Relaxed structures from a DFT study of C on O's site in HfZrO4 (Pc); polar orthorhombic phase, Hf and Zr in alternate (001) planes, at a 4-fold site of O

They can include metastable forms, forms that only their symmetry keeps from distorting, and reference structures, such as a clean host or a free molecule. Many lattices were held, and may come from another functional. Learned potentials proposed many of the starting structures, and made any amorphous part.

A supercell with the defect (1 C, 16 Hf, 63 O and 16 Zr atoms, charge -2), relaxed in r2SCAN:
96
Lattice="10.5309 0 -0.0159 -0.0154 5.0511 10.1562 5.2654 -10.1022 -0.008" pbc="T T T"
Hf 8.074 -6.212 0.004
Hf 5.443 -3.866 0.014
O 11.96 -5.24 1.243
O 6.678 -0.193 1.208
O 4.049 0.198 1.249
O 9.317 0.19 1.24
O 6.695 -5.237 1.303
O 4.055 -4.856 1.27
O 9.327 -4.869 1.266
O 1.424 -0.19 1.269
O 5.943 -7.948 1.83
O 11.204 -7.94 1.767
O 8.57 -7.215 1.824
O 13.842 -7.2 1.809
O 5.936 -2.894 1.842
O 11.205 -2.887 1.796
O 3.303 -2.163 1.804
O 8.568 -2.157 1.803
Zr 5.104 -6.232 2.546
Zr 12.996 -3.87 2.523
Zr 5.096 -1.175 2.521
Zr 10.36 -1.186 2.531
Zr 2.472 1.178 2.545
Zr 7.728 1.18 2.504
Zr 10.368 -6.262 2.559
Zr 7.736 -3.856 2.562
O 6.501 -0.182 3.718
O 6.478 -5.243 3.833
O 11.733 -5.212 3.795
O 3.84 -4.87 3.819
O 9.108 -4.853 3.814
O 1.22 -0.189 3.816
O 3.855 0.165 3.798
O 9.123 0.224 3.801
O 12.411 -7.871 4.268
O 12.443 -2.855 4.345
O 4.535 -2.199 4.347
O 9.833 -2.193 4.322
O 9.788 -7.222 4.359
O 15.08 -7.236 4.353
O 7.17 -2.872 4.386
O 1.907 2.175 4.382
Hf 8.078 -6.239 5.073
Hf 13.322 -6.243 5.063
Hf 5.437 -3.868 5.092
Hf 10.693 -3.863 5.059
Hf 2.802 -1.164 5.073
Hf 8.027 -1.126 5.095
Hf 5.483 1.101 5.11
Hf 10.687 1.158 5.061
O 6.672 -5.268 6.336
O 11.963 -5.207 6.305
O 9.316 -4.866 6.32
O 14.574 -4.865 6.316
O 11.925 -0.212 6.321
O 9.358 0.161 6.332
O 3.944 0.262 6.323
C 6.632 -0.211 6.357
O 5.957 2.275 6.845
O 8.593 2.877 6.846
O 11.226 -2.889 6.88
O 3.325 -2.159 6.859
O 8.626 -2.226 6.879
O 0.675 2.148 6.9
O 3.284 2.916 6.929
O 5.914 -2.968 6.952
Zr 10.364 -6.215 7.596
Zr 15.615 -6.247 7.582
Zr 7.712 -3.871 7.602
Zr 13.017 -3.853 7.58
Zr 10.359 -1.193 7.604
Zr 5.143 -1.121 7.569
Zr 7.683 1.125 7.589
Zr 2.456 1.176 7.605
O 6.48 -5.262 8.898
O 11.755 -5.229 8.854
O 14.383 -4.865 8.866
O 9.109 -4.845 8.889
O 11.76 -0.195 8.877
O 3.863 0.209 8.895
O 9.125 0.173 8.895
O 6.481 -0.194 8.989
O 12.434 -2.855 9.42
O 9.794 2.851 9.433
O 7.176 -2.869 9.462
O 4.53 -2.195 9.505
O 9.796 -2.187 9.45
O 1.895 2.181 9.463
O 7.132 2.207 9.474
O 4.529 2.879 9.455
Hf 5.431 -3.874 10.144
Hf 10.692 -3.882 10.117
Hf 13.35 -1.172 10.131
Hf 10.691 1.153 10.139
Hf 2.786 3.881 10.141
Hf 8.06 3.872 10.126

A supercell with the defect (1 C, 16 Hf, 63 O and 16 Zr atoms, charge -2), relaxed in HSE06:
96
Lattice="10.5309 0 -0.0159 -0.0154 5.0511 10.1562 5.2654 -10.1022 -0.008" pbc="T T T"
Hf 5.445 -8.919 -0.001
Hf 8.072 -6.215 0.012
Hf 13.367 -6.23 -0.018
Hf 5.442 -3.859 0.024
Hf 10.707 -3.893 -0.01
Hf 2.8 -1.177 -0.004
O 11.976 -5.226 1.246
O 6.693 -0.178 1.214
O 9.33 0.179 1.249
O 6.708 -5.225 1.312
O 4.069 -4.868 1.276
O 9.341 -4.882 1.27
O 1.438 -0.177 1.276
O 4.063 0.185 1.257
O 5.955 -7.93 1.818
O 11.218 -7.922 1.756
O 8.582 -7.232 1.81
O 13.855 -7.217 1.795
O 5.948 -2.876 1.831
O 11.218 -2.871 1.782
O 3.315 -2.181 1.793
O 8.58 -2.174 1.791
Zr 12.993 -3.869 2.531
Zr 5.093 -1.177 2.534
Zr 10.357 -1.191 2.54
Zr 7.725 1.183 2.517
Zr 10.364 -6.263 2.566
Zr 5.1 -6.233 2.555
Zr 7.733 -3.853 2.573
Zr 2.469 1.181 2.554
O 6.482 -0.164 3.72
O 6.462 -5.23 3.837
O 11.715 -5.201 3.794
O 3.823 -4.884 3.82
O 9.091 -4.865 3.816
O 1.203 -0.177 3.819
O 3.834 0.15 3.8
O 9.107 0.209 3.806
O 12.406 -7.86 4.26
O 9.778 -7.231 4.341
O 15.072 -7.248 4.337
O 12.435 -2.846 4.329
O 4.528 -2.208 4.336
O 9.827 -2.209 4.303
O 7.163 -7.917 4.359
O 7.161 -2.86 4.372
Hf 8.078 -6.245 5.081
Hf 13.323 -6.249 5.075
Hf 5.438 -3.862 5.104
Hf 10.692 -3.86 5.068
Hf 2.799 -1.17 5.083
Hf 8.024 -1.129 5.112
Hf 5.484 1.105 5.128
Hf 10.684 1.162 5.069
O 6.687 -5.255 6.345
O 11.978 -5.193 6.311
O 9.33 -4.878 6.327
O 14.589 -4.877 6.324
O 11.935 -0.201 6.326
O 9.368 0.15 6.337
O 3.952 0.25 6.331
C 6.637 -0.2 6.366
O 3.34 -2.175 6.849
O 5.968 2.293 6.836
O 8.608 2.863 6.837
O 5.929 -2.952 6.94
O 11.239 -2.871 6.866
O 8.637 -2.241 6.866
O 0.688 2.163 6.887
O 3.297 2.899 6.915
Zr 15.615 -6.25 7.593
Zr 10.359 -6.217 7.607
Zr 7.711 -3.867 7.613
Zr 13.015 -3.849 7.588
Zr 10.356 -1.195 7.613
Zr 5.144 -1.119 7.574
Zr 7.679 1.131 7.598
Zr 2.454 1.176 7.611
O 6.464 -5.248 8.902
O 11.738 -5.215 8.856
O 9.093 -4.858 8.893
O 14.367 -4.878 8.869
O 11.745 -0.183 8.877
O 3.85 0.197 8.897
O 9.111 0.162 8.896
O 6.468 -0.181 8.994
O 7.169 -2.858 9.447
O 12.426 -2.844 9.403
O 9.788 -2.198 9.433
O 1.887 2.193 9.444
O 9.787 2.841 9.419
O 4.52 2.868 9.44
O 4.524 -2.206 9.487
O 7.123 2.219 9.46
Hf 10.692 -3.876 10.129
Hf 8.059 3.868 10.137

A supercell with the defect (1 C, 16 Hf, 63 O and 16 Zr atoms, charge -2), relaxed in PBEsol:
96
Lattice="10.5309 0 -0.0159 -0.0154 5.0511 10.1562 5.2654 -10.1022 -0.008" pbc="T T T"
Hf 8.075 -6.213 0.003
Hf 5.443 -3.865 0.013
O 6.678 -0.191 1.216
O 9.317 0.189 1.249
O 6.694 -5.237 1.308
O 11.96 -5.239 1.251
O 4.055 -4.857 1.278
O 9.327 -4.871 1.274
O 1.424 -0.19 1.277
O 4.049 0.197 1.257
O 5.947 -7.943 1.827
O 11.209 -7.936 1.764
O 8.574 -7.219 1.821
O 13.847 -7.205 1.805
O 5.942 -2.89 1.837
O 11.209 -2.883 1.793
O 3.308 -2.168 1.8
O 8.574 -2.162 1.8
Zr 5.102 -6.23 2.545
Zr 12.994 -3.871 2.523
Zr 5.094 -1.174 2.521
Zr 10.359 -1.186 2.53
Zr 2.47 1.177 2.544
Zr 7.726 1.179 2.504
Zr 10.366 -6.262 2.56
Zr 7.734 -3.858 2.559
O 6.5 -0.182 3.723
O 6.476 -5.242 3.836
O 11.731 -5.213 3.799
O 3.838 -4.87 3.823
O 9.105 -4.853 3.818
O 1.218 -0.189 3.82
O 3.853 0.165 3.802
O 9.121 0.224 3.805
O 12.412 -7.874 4.263
O 15.08 -7.234 4.347
O 12.442 -2.857 4.338
O 4.534 -2.197 4.339
O 9.832 -2.189 4.318
O 9.79 -7.222 4.355
O 7.17 -2.872 4.379
O 1.906 2.173 4.376
Hf 8.079 -6.239 5.072
Hf 13.322 -6.245 5.063
Hf 5.438 -3.867 5.092
Hf 10.692 -3.864 5.059
Hf 2.802 -1.164 5.072
Hf 8.028 -1.126 5.093
Hf 5.485 1.098 5.111
Hf 10.687 1.159 5.061
O 6.671 -5.267 6.344
O 11.962 -5.206 6.313
O 9.315 -4.866 6.328
O 14.573 -4.865 6.325
O 11.924 -0.211 6.328
O 9.354 0.164 6.341
O 3.944 0.261 6.332
C 6.629 -0.213 6.362
O 5.966 2.279 6.837
O 8.598 2.872 6.844
O 5.919 -2.96 6.948
O 11.229 -2.885 6.877
O 3.33 -2.165 6.855
O 8.626 -2.227 6.878
O 0.681 2.154 6.897
O 3.29 2.911 6.925
Zr 10.362 -6.216 7.595
Zr 15.61 -6.245 7.582
Zr 7.708 -3.871 7.603
Zr 13.013 -3.854 7.579
Zr 10.356 -1.191 7.603
Zr 5.134 -1.119 7.57
Zr 7.68 1.123 7.59
Zr 2.452 1.175 7.604
O 6.477 -5.262 8.902
O 11.753 -5.231 8.857
O 14.38 -4.864 8.87
O 9.106 -4.845 8.893
O 11.757 -0.196 8.881
O 3.86 0.209 8.899
O 9.123 0.174 8.898
O 6.479 -0.195 8.988
O 12.433 -2.858 9.414
O 9.796 -2.185 9.443
O 4.529 2.88 9.445
O 9.794 2.853 9.427
O 7.177 -2.872 9.457
O 4.53 -2.192 9.497
O 1.895 2.179 9.457
O 7.132 2.204 9.466
Hf 5.432 -3.874 10.145
Hf 10.693 -3.883 10.117
Hf 13.35 -1.173 10.131
Hf 10.692 1.153 10.139
Hf 2.788 3.88 10.141
Hf 8.061 3.871 10.126

A supercell with the defect (1 C, 16 Hf, 63 O and 16 Zr atoms, charge -2), relaxed in RPBE:
96
Lattice="10.5309 0 -0.0159 -0.0154 5.0511 10.1562 5.2654 -10.1022 -0.008" pbc="T T T"
Hf 8.076 -6.214 -0.005
Hf 5.443 -3.869 0.002
O 11.942 -5.256 1.242
O 6.66 -0.208 1.206
O 4.031 0.212 1.244
O 9.301 0.201 1.236
O 6.677 -5.251 1.295
O 9.31 -4.856 1.264
O 4.037 -4.842 1.266
O 1.405 -0.206 1.264
O 11.193 -7.953 1.785
O 8.558 -7.203 1.847
O 13.831 -7.189 1.827
O 11.192 -2.899 1.817
O 3.291 -2.151 1.824
O 8.557 -2.146 1.823
O 5.931 -7.961 1.851
O 5.924 -2.907 1.861
Zr 10.366 -6.258 2.549
Zr 5.1 -6.229 2.533
Zr 7.731 -3.862 2.549
Zr 12.992 -3.874 2.512
Zr 5.092 -1.171 2.507
Zr 10.355 -1.183 2.522
Zr 2.468 1.172 2.532
Zr 7.725 1.176 2.491
O 6.514 -0.203 3.712
O 6.491 -5.26 3.821
O 11.747 -5.229 3.787
O 3.854 -4.854 3.809
O 9.121 -4.837 3.803
O 1.232 -0.205 3.806
O 3.868 0.183 3.788
O 9.133 0.24 3.79
O 12.431 -7.894 4.28
O 9.85 -2.166 4.344
O 9.813 -7.201 4.377
O 15.1 -7.214 4.368
O 7.191 -2.894 4.4
O 12.461 -2.877 4.359
O 4.553 -2.178 4.358
O 1.927 2.152 4.397
Hf 10.692 -3.864 5.049
Hf 8.079 -6.238 5.062
Hf 13.323 -6.243 5.053
Hf 5.438 -3.87 5.08
Hf 2.805 -1.162 5.062
Hf 8.023 -1.123 5.084
Hf 5.485 1.096 5.099
Hf 10.689 1.157 5.051
O 6.654 -5.281 6.33
O 11.945 -5.222 6.303
O 9.298 -4.851 6.316
O 14.558 -4.852 6.312
O 11.91 -0.225 6.317
O 9.34 0.178 6.33
O 3.934 0.274 6.318
C 6.621 -0.222 6.351
O 11.212 -2.903 6.902
O 8.61 -2.21 6.906
O 3.313 -2.148 6.877
O 11.196 2.137 6.904
O 5.947 2.259 6.866
O 3.274 2.927 6.949
O 8.581 2.886 6.864
O 5.903 -2.975 6.969
Zr 10.361 -6.211 7.583
Zr 15.609 -6.244 7.569
Zr 7.707 -3.876 7.59
Zr 13.013 -3.856 7.568
Zr 10.353 -1.188 7.593
Zr 5.139 -1.118 7.558
Zr 7.677 1.116 7.576
Zr 2.452 1.173 7.595
O 11.768 -5.248 8.845
O 6.49 -5.279 8.886
O 9.12 -4.83 8.878
O 14.395 -4.849 8.857
O 11.77 -0.212 8.868
O 3.874 0.224 8.884
O 9.135 0.188 8.885
O 6.491 -0.21 8.971
O 12.454 -2.879 9.436
O 9.813 2.871 9.446
O 7.196 -2.893 9.478
O 4.551 -2.171 9.521
O 9.817 -2.165 9.466
O 1.915 2.157 9.48
O 7.154 2.181 9.488
O 4.55 2.9 9.468
Hf 5.431 -3.878 10.134
Hf 10.694 -3.885 10.106
Hf 13.349 -1.17 10.121
Hf 10.69 1.151 10.129
Hf 2.787 3.881 10.131
Hf 8.06 3.872 10.115
